Relaxed structures from a DFT study of a free-standing 0.55 nm diameter [110] nanowire of Al3Sc (Pm-3m); 8 atoms per repeat

They can include metastable forms, forms that only their symmetry keeps from distorting, and reference structures, such as a clean host or a free molecule. Many lattices were held, and may come from another functional.

A wire (6 Al and 2 Sc atoms), relaxed in PBEsol:
8
Lattice="5.7793 0 0 0 15.1 0 0 -7.55 13.077" pbc="T F F"
Al 1.445 3.775 5.101
Al 4.335 3.775 5.101
Sc 0 1.809 6.539
Al 2.89 1.96 6.538
Al 0 5.59 6.539
Sc 2.89 5.74 6.539
Al 1.445 3.775 7.976
Al 4.335 3.775 7.976

A wire (6 Al and 2 Sc atoms), relaxed in r2SCAN:
8
Lattice="5.7793 0 0 0 15.1 0 0 -7.55 13.077" pbc="T F F"
Al 1.445 3.775 5.075
Al 4.335 3.775 5.075
Sc 0 1.832 6.538
Al 2.89 1.998 6.538
Al 0 5.552 6.539
Sc 2.89 5.718 6.539
Al 1.445 3.775 8.002
Al 4.335 3.775 8.002
